Relaxed structures from a DFT study of these cases:
- the reaction HfCp(NMe2)3 → C11H22HfN3* + H* (by C-H scission; HfCp(NMe2)3 = (cyclopentadienyl)tris(dimethylamido)hafnium) at a full inhibitor layer of pyridine (bound by pyridine → C5H4N* + ½ H2; 4.7 per nm²), less one molecule per cell, on bare W(110)
- (cyclopentadienyl)tris(dimethylamido)hafnium adsorbed on a full inhibitor layer of pyridine (bound by pyridine → C5H4N* + ½ H2; 4.7 per nm²), less one molecule per cell, on bare W(110)
- the reaction HfCp(NMe2)3 → Hf(C5H5)(NMe2)2* + NMe2* (HfCp(NMe2)3 = (cyclopentadienyl)tris(dimethylamido)hafnium) at a full inhibitor layer of pyridine (bound by pyridine → C5H4N* + ½ H2; 4.7 per nm²), less one molecule per cell, on bare W(110)
- the reaction [C5H4N]* + HfCp(NMe2)3 → NMe2* + [C5H4N]Hf(C5H5)(NMe2)2* (HfCp(NMe2)3 = (cyclopentadienyl)tris(dimethylamido)hafnium) at a full inhibitor layer of pyridine (bound by pyridine → C5H4N* + ½ H2; 4.7 per nm²), less one molecule per cell, on bare W(110)
- the reaction [C5H4N]* + HfCp(NMe2)3 → NMe2* + [C5H4N]Hf(C5H5)(NMe2)2* (HfCp(NMe2)3 = (cyclopentadienyl)tris(dimethylamido)hafnium) at a full inhibitor layer of pyridine (bound by pyridine → C5H4N* + ½ H2; 4.7 per nm²) on bare W(110)
- the reaction HfCp(NMe2)3 → C11H22HfN3* + H* (by C-H scission; HfCp(NMe2)3 = (cyclopentadienyl)tris(dimethylamido)hafnium) at a full inhibitor layer of pyridine (bound by pyridine → C5H4N* + ½ H2; 4.7 per nm²) on bare W(110)
- (cyclopentadienyl)tris(dimethylamido)hafnium adsorbed on a full inhibitor layer of pyridine (bound by pyridine → C5H4N* + ½ H2; 4.7 per nm²) on bare W(110)
- the reaction HfCp(NMe2)3 → Hf(C5H5)(NMe2)2* + NMe2* (HfCp(NMe2)3 = (cyclopentadienyl)tris(dimethylamido)hafnium) at a full inhibitor layer of pyridine (bound by pyridine → C5H4N* + ½ H2; 4.7 per nm²) on bare W(110)

They can include metastable forms and reference structures, such as a clean host or a free molecule. Learned potentials proposed many of the starting structures, and made any amorphous part.

A slab (C46H51HfN10W84, net moment 0.5 μB), relaxed in r2SCAN+rVV10 with the first 42 atoms held:
192
Lattice="12.9382 0 0 -5.9863 11.47 0 0 0 32.5" pbc="T T F"
W 3.862 0.273 6
W 11.586 0.819 6
W 6.373 1.365 6
W 1.159 1.912 6
W 8.883 2.458 6
W 3.669 3.004 6
W -1.545 3.55 6
W 6.179 4.096 6
W 0.965 4.643 6
W 8.69 5.189 6
W 3.476 5.735 6
W -1.738 6.281 6
W 5.986 6.827 6
W 0.772 7.374 6
W 8.497 7.92 6
W 3.283 8.466 6
W -1.931 9.012 6
W 5.793 9.558 6
W 0.579 10.104 6
W -4.635 10.651 6
W 3.09 11.197 6
W 0 0 8.235
W 7.724 0.546 8.235
W 2.51 1.092 8.235
W 10.235 1.639 8.235
W 5.021 2.185 8.235
W -0.193 2.731 8.235
W 7.531 3.277 8.235
W 2.317 3.823 8.235
W 10.042 4.37 8.235
W 4.828 4.916 8.235
W -0.386 5.462 8.235
W 7.338 6.008 8.235
W 2.124 6.554 8.235
W -3.09 7.101 8.235
W 4.635 7.647 8.235
W -0.579 8.193 8.235
W 7.145 8.739 8.235
W 1.931 9.285 8.235
W -3.283 9.832 8.235
W 4.441 10.378 8.235
W -0.772 10.924 8.235
W 0.572 10.109 10.449
W -4.62 10.611 10.429
W 3.86 0.269 10.462
W 11.591 0.805 10.493
W 6.36 1.358 10.47
W 1.166 1.898 10.455
W 8.865 2.462 10.464
W 3.686 3.045 10.465
W -1.555 3.536 10.48
W 6.197 4.11 10.486
W 0.962 4.633 10.458
W 8.709 5.185 10.459
W 3.474 5.751 10.496
W -1.744 6.268 10.483
W 5.993 6.837 10.497
W 0.77 7.377 10.463
W 8.498 7.921 10.476
W 3.291 8.487 10.468
W -1.916 9 10.469
W 5.787 9.568 10.479
W 3.117 11.184 10.487
W 2.517 1.084 12.565
W 5.025 2.173 12.648
W 7.515 3.273 12.625
W 2.279 3.773 12.621
W -0.373 5.444 12.631
W -0.59 8.166 12.647
W -5.902 11.434 12.601
W 7.73 0.537 12.652
W 10.181 1.678 12.701
W -0.168 2.773 12.684
W 10.004 4.363 12.69
W 7.288 5.993 12.695
W 2.137 6.559 12.659
W -3.136 7.096 12.669
W 4.665 7.681 12.657
W 7.15 8.726 12.718
W 1.877 9.268 12.653
W -3.284 9.848 12.741
W -0.817 10.894 12.666
W 4.837 4.905 12.77
W 4.449 10.425 12.898
H -1.534 9.613 13.796
C 12.339 1.086 14.238
C -1.348 6.659 14.227
N 11.006 0.601 14.35
N 5.481 0.825 14.33
C 6.728 1.57 14.272
N -2.482 5.76 14.329
C 3.471 4.448 14.406
N 2.346 5.291 14.424
C 6.099 5.966 14.545
N 4.972 6.802 14.56
C -3.892 9.276 14.734
C 2.279 9.85 14.667
N 7.729 8.882 14.809
N 3.638 9.923 14.844
C -0.177 2.218 15.004
C 10.096 1.367 15.079
H 0.884 2.338 15.194
H 9.169 0.869 15.319
H -0.036 7.918 15.401
H 3.91 0.1 15.475
C 4.846 0.64 15.547
C 7.151 2.156 15.51
H 8.05 2.757 15.478
H 4.595 3.033 15.529
C 3.716 3.654 15.549
H 9.082 4.833 15.548
C 1.525 5.277 15.527
H 0.655 5.904 15.465
C -0.896 7.257 15.456
C 9.911 5.521 15.572
H 3.333 7.544 15.593
C 4.244 6.971 15.702
H 0.397 10.029 15.685
H 7.271 4.676 15.782
C 6.455 5.379 15.781
C 1.471 9.986 15.815
C 10.55 2.429 15.931
C -1.101 2.862 15.892
H 6.141 8.237 15.939
C -3.174 9.342 15.939
H -2.129 9.616 15.909
C 7.166 8.56 15.976
C 4.187 10.018 16.064
H 5.264 10.098 16.088
H 1.271 0.164 16.267
H -0.769 3.685 16.511
H 9.828 2.875 16.605
C 5.365 1.084 16.719
C 6.544 1.887 16.703
C 2.938 3.721 16.675
C 1.808 4.561 16.651
C -2.542 6.05 16.724
C -1.446 6.951 16.665
C 4.654 6.47 16.908
C 5.804 5.666 16.958
H 11.979 0.515 17.067
C 2.029 10.063 17.078
C 1.604 0.649 17.18
H 2.613 1.035 17.237
C 7.848 8.623 17.178
C -3.763 9.04 17.157
C 3.422 10.052 17.213
H 1.148 4.657 17.505
H 4.849 0.86 17.644
H 6.952 2.281 17.628
H 3.18 3.146 17.56
H -1.048 7.398 17.57
H -3.017 5.796 17.664
H 4.063 6.679 17.792
H 6.139 5.234 17.896
C 12.38 0.256 18.047
H 1.391 10.15 17.952
H 7.345 8.319 18.088
H -3.181 9.093 18.072
H 6.424 10.637 18.142
N 0.785 0.82 18.207
H 3.903 10.107 18.182
H 11.706 0.661 18.805
H 0.008 3.324 18.788
H 11.233 3.142 19.12
H 4.704 2.958 19.155
H 3.083 4.771 19.308
C -0.743 3.395 19.587
H 4.353 1.397 19.903
H -0.781 4.444 19.912
H -5.074 9.826 19.906
C 4.196 2.473 20.001
N 2.784 2.805 20.026
Hf 1.244 1.469 20.184
C 2.628 4.244 20.159
H 1.576 4.527 20.208
H -2.574 10.686 20.309
N -0.422 2.494 20.687
C -4.759 10.494 20.693
H 4.703 2.809 20.92
C -3.435 10.955 20.905
H 3.118 4.611 21.073
H 10.515 2.253 21.297
C 11.498 2.528 21.707
C -5.586 11.086 21.672
H 6.285 10.954 21.762
C 2.542 0.356 22.02
H -1.542 3.533 22.139
H 3.395 0.88 22.424
C 1.212 0.447 22.487
H 11.734 1.837 22.515
H 0.876 1.047 23.32

A slab (C41H47HfN9W84), relaxed in r2SCAN+rVV10 with the first 42 atoms held:
182
Lattice="12.9382 0 0 -5.9863 11.47 0 0 0 30" pbc="T T F"
W 3.862 0.273 6
W 11.586 0.819 6
W 6.373 1.365 6
W 1.159 1.912 6
W 8.883 2.458 6
W 3.669 3.004 6
W -1.545 3.55 6
W 6.179 4.096 6
W 0.965 4.643 6
W 8.69 5.189 6
W 3.476 5.735 6
W -1.738 6.281 6
W 5.986 6.827 6
W 0.772 7.374 6
W 8.497 7.92 6
W 3.283 8.466 6
W -1.931 9.012 6
W 5.793 9.558 6
W 0.579 10.104 6
W -4.635 10.651 6
W 3.09 11.197 6
W 0 0 8.235
W 7.724 0.546 8.235
W 2.51 1.092 8.235
W 10.235 1.639 8.235
W 5.021 2.185 8.235
W -0.193 2.731 8.235
W 7.531 3.277 8.235
W 2.317 3.823 8.235
W 10.042 4.37 8.235
W 4.828 4.916 8.235
W -0.386 5.462 8.235
W 7.338 6.008 8.235
W 2.124 6.554 8.235
W -3.09 7.101 8.235
W 4.635 7.647 8.235
W -0.579 8.193 8.235
W 7.145 8.739 8.235
W 1.931 9.285 8.235
W -3.283 9.832 8.235
W 4.441 10.378 8.235
W -0.772 10.924 8.235
W 3.665 3.031 10.444
W 6.19 4.056 10.445
W 0.975 4.628 10.449
W 3.121 11.177 10.444
W 3.864 0.287 10.491
W 11.59 0.807 10.488
W 6.392 1.36 10.498
W 1.158 1.904 10.483
W 8.875 2.445 10.475
W -1.545 3.547 10.485
W 8.681 5.181 10.486
W 3.472 5.741 10.461
W -1.747 6.281 10.465
W 5.993 6.827 10.481
W 0.76 7.388 10.46
W 8.505 7.94 10.466
W 3.298 8.466 10.481
W -1.908 9.012 10.468
W 5.814 9.543 10.455
W 0.584 10.11 10.48
W -4.622 10.632 10.457
W 2.502 1.123 12.633
W 4.859 4.941 12.637
W -0.393 5.467 12.631
W 7.294 6.002 12.606
W 2.115 6.6 12.633
W -3.105 7.125 12.646
W 12.92 0.001 12.659
W 7.856 0.524 12.689
W 10.258 1.658 12.667
W 4.897 2.253 12.672
W -0.185 2.808 12.688
W 2.262 3.858 12.665
W 9.975 4.391 12.668
W 4.631 7.669 12.667
W -0.587 8.203 12.661
W 7.111 8.707 12.719
W 1.886 9.27 12.688
W -3.248 9.87 12.711
W 4.456 10.374 12.678
W -0.827 10.914 12.682
W 7.517 3.287 12.755
C 6.792 1.553 14.19
C 3.852 5.91 14.242
N 5.513 0.905 14.251
N 2.565 5.268 14.347
N -2.671 5.789 14.339
C -1.38 6.44 14.265
C -0.288 1.176 14.443
N 11.48 1.963 14.447
C 2.382 10.25 14.566
C -3.943 9.489 14.704
N 3.733 10.532 14.695
C 4.419 1.649 14.794
N 7.671 9.13 14.777
C 7.118 2.688 15.021
H 3.587 1.031 15.13
C 4.248 6.764 15.329
H 5.266 7.136 15.31
C -0.957 7.166 15.431
H 0.018 7.645 15.402
H 8.105 2.729 15.472
C 4.736 2.868 15.523
H 10.263 3.315 15.464
H 0.893 4.88 15.521
H 8.604 5.289 15.489
C 1.812 5.456 15.486
C 9.548 5.826 15.523
C 0.482 1.156 15.646
C 11.146 2.696 15.567
H 0.53 10.105 15.634
H 1.381 0.548 15.653
C 6.017 3.318 15.697
C 1.596 10.281 15.734
H 5.98 8.807 15.907
C -3.26 9.717 15.913
H -2.21 9.984 15.87
C 4.279 10.818 15.889
H 5.336 11.051 15.893
H 3.902 3.404 15.965
C 7.033 9.048 15.952
H 6.194 4.193 16.315
C 3.434 6.981 16.41
C 2.197 6.298 16.493
C -2.929 6.46 16.634
C -1.692 7.159 16.584
C -1.092 2.609 16.733
C 0.072 1.805 16.781
C 2.163 10.534 16.971
C 3.53 10.814 17.047
C -3.91 9.617 17.131
H 5.481 0.484 17.22
H 3.757 7.623 17.222
C 7.674 9.284 17.154
H 1.552 6.407 17.355
H 3.092 1.642 17.515
H 9.41 6.45 17.535
H -1.33 7.68 17.464
H -1.431 3.171 17.594
H 0.642 1.719 17.7
H 7.189 1.884 17.747
H 4.855 5.188 17.9
H 1.552 10.544 17.866
H 4.012 11.042 17.99
C 4.827 0.368 18.074
H 7.119 9.211 18.082
H -3.37 9.804 18.053
C 3.558 0.974 18.224
H 2.585 4.16 18.187
H 8.192 3.241 18.26
C 7.808 2.252 18.565
H 8.682 1.589 18.656
C 5.058 4.958 18.955
H 6.126 4.767 19.069
C 2.868 4.061 19.246
C -0.911 11.058 19.232
N 4.286 3.819 19.413
H -0.024 10.476 19.435
C 3.026 0.576 19.47
H 4.807 5.863 19.531
H 2.275 3.255 19.684
H 2.566 4.994 19.747
N 7.066 2.335 19.806
H 2.073 0.872 19.886
Hf 5.056 2.036 20.008
C -2.023 11.189 20.095
H 8.381 3.757 20.652
C 7.941 2.773 20.878
H 8.781 2.075 21.022
H -2.135 10.728 21.065
H 7.393 2.855 21.817
N 4.837 2.17 22.028
H 3.835 4.004 22.128
H 5.844 0.343 22.319
C 4.167 3.203 22.788
C 5.298 1.102 22.888
H 3.289 2.81 23.327
H 4.469 0.597 23.411
H 4.836 3.64 23.545
H 5.984 1.48 23.661

A slab (C41H47HfN9W84), relaxed in r2SCAN+rVV10 with the first 42 atoms held:
182
Lattice="12.9382 0 0 -5.9863 11.47 0 0 0 30" pbc="T T F"
W 3.862 0.273 6
W 11.586 0.819 6
W 6.373 1.365 6
W 1.159 1.912 6
W 8.883 2.458 6
W 3.669 3.004 6
W -1.545 3.55 6
W 6.179 4.096 6
W 0.965 4.643 6
W 8.69 5.189 6
W 3.476 5.735 6
W -1.738 6.281 6
W 5.986 6.827 6
W 0.772 7.374 6
W 8.497 7.92 6
W 3.283 8.466 6
W -1.931 9.012 6
W 5.793 9.558 6
W 0.579 10.104 6
W -4.635 10.651 6
W 3.09 11.197 6
W 0 0 8.235
W 7.724 0.546 8.235
W 2.51 1.092 8.235
W 10.235 1.639 8.235
W 5.021 2.185 8.235
W -0.193 2.731 8.235
W 7.531 3.277 8.235
W 2.317 3.823 8.235
W 10.042 4.37 8.235
W 4.828 4.916 8.235
W -0.386 5.462 8.235
W 7.338 6.008 8.235
W 2.124 6.554 8.235
W -3.09 7.101 8.235
W 4.635 7.647 8.235
W -0.579 8.193 8.235
W 7.145 8.739 8.235
W 1.931 9.285 8.235
W -3.283 9.832 8.235
W 4.441 10.378 8.235
W -0.772 10.924 8.235
W 3.664 3.031 10.445
W 0.973 4.632 10.443
W 3.125 11.173 10.433
W 3.868 0.288 10.494
W 11.587 0.805 10.486
W 6.396 1.36 10.496
W 1.156 1.9 10.473
W 8.88 2.446 10.466
W -1.547 3.549 10.481
W 6.183 4.059 10.47
W 8.68 5.183 10.487
W 3.475 5.739 10.47
W -1.747 6.286 10.463
W 5.992 6.823 10.491
W 0.762 7.393 10.46
W 8.502 7.941 10.472
W 3.299 8.463 10.48
W -1.907 9.015 10.471
W 5.813 9.541 10.46
W 0.58 10.108 10.48
W -4.624 10.629 10.46
W 7.858 0.509 12.644
W 2.478 1.13 12.622
W 2.24 3.855 12.633
W -0.391 5.471 12.618
W 7.301 6.017 12.622
W 2.119 6.6 12.639
W -3.1 7.128 12.641
W 10.26 1.65 12.658
W 4.865 2.259 12.702
W -0.194 2.805 12.678
W 9.975 4.396 12.669
W 4.876 4.927 12.709
W 4.637 7.649 12.658
W -0.581 8.211 12.664
W 7.108 8.7 12.742
W 1.891 9.268 12.693
W -3.243 9.882 12.717
W 4.453 10.37 12.693
W -0.831 10.928 12.696
W 6.923 11.465 12.655
W 7.543 3.304 12.762
C 6.859 1.489 14.188
N 5.556 0.928 14.293
N 2.535 5.246 14.319
N -2.652 5.807 14.333
C 3.785 5.988 14.25
C -1.354 6.444 14.254
C -0.276 1.188 14.427
N 11.487 1.972 14.437
C 2.414 10.16 14.604
C -3.936 9.547 14.717
N 3.751 10.483 14.736
C 4.541 1.798 14.775
N 7.687 9.156 14.792
C 4.909 3.222 14.865
C 7.263 2.636 14.979
C 6.276 3.593 15.214
H 3.695 1.357 15.293
H 4.129 3.842 15.283
H 8.243 2.675 15.434
H 10.295 3.354 15.444
C 4.187 6.68 15.447
H 5.172 7.134 15.44
C -0.92 7.182 15.409
H 0.073 7.622 15.383
C 11.176 2.732 15.546
H 0.894 4.67 15.467
C 1.798 5.27 15.493
H 8.605 5.377 15.481
C 9.557 5.897 15.507
H 1.434 0.621 15.609
C 0.525 1.214 15.61
H 0.556 10.002 15.664
H 6.445 4.482 15.812
C 1.616 10.209 15.764
H 6.001 8.81 15.923
C -3.267 9.837 15.924
H -2.225 10.134 15.876
C 4.277 10.835 15.919
H 5.328 11.098 15.921
C 7.046 9.088 15.967
C 2.189 5.973 16.59
C -2.922 6.556 16.605
C 3.417 6.691 16.574
C -1.668 7.223 16.553
C 0.138 1.887 16.739
C -1.036 2.678 16.698
C 2.161 10.537 16.993
C -3.929 9.776 17.139
C 3.516 10.867 17.073
H 5.857 1.51 17.186
C 7.667 9.392 17.164
H 3.514 2.833 17.341
H 8.309 3.857 17.365
H 6.917 5.906 17.396
H -1.298 7.746 17.428
H -1.358 3.265 17.55
H 1.56 5.955 17.47
H 9.404 6.584 17.496
H 3.754 7.215 17.462
H 0.739 1.835 17.64
H 1.537 10.555 17.879
C 5.15 1.46 18.003
H 3.98 11.157 18.008
C 3.911 2.151 18.082
H 7.104 9.339 18.088
H -3.41 10.034 18.057
C 8.082 3.733 18.434
C 6.74 5.709 18.468
H 8.115 2.66 18.653
H 5.763 6.12 18.724
N 6.797 4.302 18.787
H 8.904 4.211 18.992
H 7.51 6.279 19.017
H 2.521 4.431 19.138
C 5.294 0.701 19.188
C 3.296 1.806 19.308
H 6.141 0.084 19.449
H 2.354 2.181 19.677
H 2.821 6.075 19.703
Hf 5.443 3.152 19.798
C 4.148 0.916 19.992
C 2.85 5.014 19.998
N 4.179 4.632 20.415
H 2.114 4.889 20.808
H 3.957 0.487 20.964
H 7.719 4.408 21.201
H 4.662 6.555 21.153
N 6.638 2.604 21.384
C 4.636 5.505 21.481
H 8.663 3.043 21.816
C 7.673 3.522 21.835
H 5.641 5.237 21.812
H 5.934 0.686 21.905
H 7.663 0.94 22.187
C 6.672 1.421 22.218
H 3.975 5.454 22.359
H 7.497 3.851 22.871
H 6.474 1.666 23.273

A slab (C30H24N6W84), relaxed in r2SCAN+rVV10 with the first 42 atoms held:
144
Lattice="12.9382 0 0 -5.9863 11.47 0 0 0 25" pbc="T T F"
W 3.862 0.273 6
W 11.586 0.819 6
W 6.373 1.365 6
W 1.159 1.912 6
W 8.883 2.458 6
W 3.669 3.004 6
W -1.545 3.55 6
W 6.179 4.096 6
W 0.965 4.643 6
W 8.69 5.189 6
W 3.476 5.735 6
W -1.738 6.281 6
W 5.986 6.827 6
W 0.772 7.374 6
W 8.497 7.92 6
W 3.283 8.466 6
W -1.931 9.012 6
W 5.793 9.558 6
W 0.579 10.104 6
W -4.635 10.651 6
W 3.09 11.197 6
W 0 0 8.235
W 7.724 0.546 8.235
W 2.51 1.092 8.235
W 10.235 1.639 8.235
W 5.021 2.185 8.235
W -0.193 2.731 8.235
W 7.531 3.277 8.235
W 2.317 3.823 8.235
W 10.042 4.37 8.235
W 4.828 4.916 8.235
W -0.386 5.462 8.235
W 7.338 6.008 8.235
W 2.124 6.554 8.235
W -3.09 7.101 8.235
W 4.635 7.647 8.235
W -0.579 8.193 8.235
W 7.145 8.739 8.235
W 1.931 9.285 8.235
W -3.283 9.832 8.235
W 4.441 10.378 8.235
W -0.772 10.924 8.235
W 3.665 3.03 10.447
W 0.974 4.632 10.445
W 3.124 11.173 10.434
W 3.87 0.289 10.496
W 11.586 0.804 10.485
W 6.396 1.36 10.498
W 1.157 1.901 10.472
W 8.88 2.445 10.464
W -1.547 3.549 10.48
W 6.181 4.058 10.47
W 8.681 5.183 10.488
W 3.474 5.737 10.47
W -1.747 6.286 10.464
W 5.993 6.822 10.488
W 0.762 7.393 10.46
W 8.504 7.94 10.473
W 3.299 8.461 10.48
W -1.906 9.017 10.473
W 5.812 9.54 10.457
W 0.58 10.109 10.479
W -4.623 10.628 10.459
W 7.856 0.508 12.643
W 2.477 1.131 12.621
W 2.243 3.853 12.635
W -0.392 5.471 12.623
W 7.304 6.017 12.62
W 2.117 6.599 12.643
W -3.098 7.127 12.649
W 6.922 11.46 12.648
W 10.26 1.65 12.656
W 4.865 2.255 12.72
W -0.194 2.806 12.675
W 9.976 4.395 12.666
W 4.876 4.926 12.702
W 4.637 7.646 12.655
W -0.579 8.211 12.662
W 7.105 8.699 12.733
W 1.893 9.265 12.696
W -3.24 9.881 12.716
W 4.451 10.368 12.692
W -0.828 10.931 12.704
W 7.544 3.306 12.764
C 6.878 1.493 14.196
C 3.793 5.991 14.244
N 5.575 0.935 14.314
N 2.545 5.246 14.321
N -2.655 5.796 14.337
C -1.356 6.435 14.263
C -0.265 1.175 14.419
N 11.505 1.969 14.431
C 2.419 10.158 14.605
C -3.935 9.512 14.708
N 3.753 10.49 14.736
C 4.58 1.811 14.817
N 7.678 9.154 14.776
C 4.94 3.232 14.881
C 7.294 2.645 14.976
C 6.314 3.613 15.196
H 3.724 1.38 15.326
H 4.165 3.85 15.311
H 8.273 2.684 15.432
H 10.332 3.364 15.442
C 4.198 6.689 15.435
C -0.915 7.14 15.436
H 5.174 7.162 15.415
H 0.074 7.587 15.413
C 11.207 2.734 15.54
H 0.941 4.624 15.495
C 1.834 5.24 15.511
H 8.612 5.328 15.486
C 9.563 5.851 15.519
H 1.436 0.58 15.596
C 0.537 1.187 15.602
H 0.563 9.989 15.662
H 6.492 4.513 15.777
C 1.621 10.204 15.764
H 5.975 8.853 15.894
C 7.029 9.095 15.946
C -3.261 9.759 15.921
H -2.209 10.017 15.877
C 4.275 10.85 15.919
H 5.323 11.122 15.921
C 2.238 5.93 16.61
C -2.908 6.478 16.63
C 3.447 6.68 16.575
C -1.653 7.146 16.587
C 0.161 1.867 16.73
C -1.002 2.675 16.689
C 2.16 10.541 16.992
C 7.655 9.361 17.149
C -3.927 9.694 17.131
C 3.513 10.879 17.071
H -1.312 3.267 17.54
H 1.638 5.876 17.51
H 9.426 6.481 17.528
H 3.79 7.204 17.46
H -1.272 7.64 17.474
H 0.761 1.814 17.631
H 1.535 10.567 17.878
H 3.973 11.179 18.005
H 7.088 9.316 18.07
H -3.402 9.904 18.058

A slab (C30H24N6W84), relaxed in r2SCAN+rVV10 with the first 42 atoms held:
144
Lattice="12.9382 0 0 -5.9863 11.47 0 0 0 25" pbc="T T F"
W 3.862 0.273 6
W 11.586 0.819 6
W 6.373 1.365 6
W 1.159 1.912 6
W 8.883 2.458 6
W 3.669 3.004 6
W -1.545 3.55 6
W 6.179 4.096 6
W 0.965 4.643 6
W 8.69 5.189 6
W 3.476 5.735 6
W -1.738 6.281 6
W 5.986 6.827 6
W 0.772 7.374 6
W 8.497 7.92 6
W 3.283 8.466 6
W -1.931 9.012 6
W 5.793 9.558 6
W 0.579 10.104 6
W -4.635 10.651 6
W 3.09 11.197 6
W 0 0 8.235
W 7.724 0.546 8.235
W 2.51 1.092 8.235
W 10.235 1.639 8.235
W 5.021 2.185 8.235
W -0.193 2.731 8.235
W 7.531 3.277 8.235
W 2.317 3.823 8.235
W 10.042 4.37 8.235
W 4.828 4.916 8.235
W -0.386 5.462 8.235
W 7.338 6.008 8.235
W 2.124 6.554 8.235
W -3.09 7.101 8.235
W 4.635 7.647 8.235
W -0.579 8.193 8.235
W 7.145 8.739 8.235
W 1.931 9.285 8.235
W -3.283 9.832 8.235
W 4.441 10.378 8.235
W -0.772 10.924 8.235
W 3.673 3.017 10.436
W 6.19 4.071 10.45
W 0.979 4.632 10.444
W 5.803 9.54 10.447
W 3.857 0.271 10.48
W 11.58 0.812 10.494
W 6.374 1.355 10.482
W 1.15 1.893 10.47
W 8.872 2.45 10.475
W -1.542 3.554 10.497
W 8.688 5.197 10.483
W 3.475 5.744 10.474
W -1.74 6.283 10.479
W 5.992 6.821 10.488
W 0.763 7.373 10.478
W 8.506 7.939 10.462
W 3.289 8.464 10.493
W -1.907 9.01 10.474
W 0.577 10.112 10.488
W -4.63 10.625 10.45
W 3.109 11.187 10.456
W 2.481 1.108 12.579
W 5.006 2.217 12.633
W 2.311 3.817 12.586
W 7.321 6.002 12.59
W 6.91 11.447 12.649
W 7.8 0.561 12.699
W 10.249 1.676 12.694
W -0.176 2.785 12.685
W 7.526 3.298 12.665
W 9.981 4.387 12.662
W 4.807 4.888 12.662
W -0.297 5.465 12.675
W 2.145 6.547 12.699
W -3.082 7.12 12.655
W 4.665 7.686 12.681
W -0.582 8.225 12.673
W 7.117 8.71 12.715
W 1.853 9.327 12.67
W -3.265 9.867 12.727
W 4.443 10.385 12.684
W -0.854 10.922 12.712
C 6.715 1.611 14.246
N 5.448 0.912 14.341
N -2.635 5.765 14.334
C -1.351 6.435 14.273
C -0.28 1.152 14.429
C 4.537 6.032 14.445
N 11.508 1.966 14.455
N 3.373 6.814 14.483
C 2.32 10.396 14.526
C -3.954 9.435 14.722
N 3.694 10.595 14.669
N 7.658 9.07 14.766
H 3.684 0.651 15.414
C 4.638 1.165 15.438
C 7.136 2.359 15.403
H 8.154 2.735 15.411
H 10.341 3.339 15.499
H 8.627 5.266 15.46
C 9.573 5.798 15.511
C -0.923 7.108 15.468
H 0.055 7.576 15.453
H 1.392 0.479 15.604
C 0.504 1.101 15.621
C 11.204 2.691 15.586
H 6.185 5.3 15.61
H 2.13 8.06 15.587
H 0.459 10.363 15.584
C 5.279 5.894 15.653
C 3.002 7.427 15.655
C 1.528 10.509 15.688
H 5.947 8.663 15.835
C 6.988 8.951 15.918
H -2.245 9.875 15.943
C 4.239 10.871 15.869
H 5.312 11.009 15.888
C -3.302 9.634 15.952
C 5.032 1.937 16.49
C 6.327 2.516 16.495
C -2.912 6.404 16.638
C -1.661 7.081 16.617
C -1.024 2.572 16.742
C 0.121 1.742 16.768
C 4.827 6.413 16.837
C 3.664 7.217 16.829
C 2.085 10.798 16.92
C 3.469 10.983 17.008
C 7.594 9.192 17.138
C -3.991 9.535 17.15
H 4.351 2.077 17.319
H 6.677 3.062 17.364
H 9.415 6.386 17.53
H -1.288 7.558 17.516
H -1.334 3.138 17.611
H 0.705 1.641 17.676
H 3.294 7.688 17.731
H 5.369 6.241 17.76
H 1.457 10.894 17.798
H 3.952 11.219 17.948
H 7.018 9.104 18.05
H -3.48 9.713 18.091
